Relaxed surfaces of MnPtAu (Imm2)

Miller indices refer to the conventional cell with roughly a = 2.8 Å, b = 3.9 Å, c = 8.5 Å. A slab's termination, or an adsorbate's site, needn't be the most stable one. Unless it was free, the lattice is the bulk crystal's, which may come from another functional.

A (013) slab (10 Au, 10 Mn and 10 Pt atoms), relaxed in r2SCAN with the first 6 atoms held:
30
Lattice="5.7575 0 0 1.5234 7.128 0 0 0 23.6726" pbc="T T F"
Au 1.413 3.442 11.798
Au 4.291 3.442 11.798
Mn 2.876 5.845 11.765
Mn 5.755 5.845 11.765
Pt 2.82 0.98 11.908
Pt 5.698 0.98 11.908
Au 2.883 4.718 7.066
Au 5.762 4.718 7.066
Pt 1.426 2.238 7.285
Pt 4.305 2.238 7.285
Mn 4.35 7.092 7.26
Mn 7.229 7.092 7.26
Mn 2.861 2.935 9.425
Mn 5.739 2.935 9.425
Au 1.394 0.533 9.539
Au 4.273 0.533 9.539
Pt 1.45 5.191 9.569
Pt 4.328 5.191 9.569
Mn 1.367 1.6 14.14
Mn 4.246 1.6 14.14
Au 1.424 6.323 14.054
Au 4.303 6.323 14.054
Pt 2.837 3.841 14.223
Pt 5.715 3.841 14.223
Mn 1.393 4.691 16.326
Mn 4.272 4.691 16.326
Pt 2.859 6.925 16.403
Pt 5.738 6.925 16.403
Au 2.792 2.22 16.561
Au 5.67 2.22 16.561
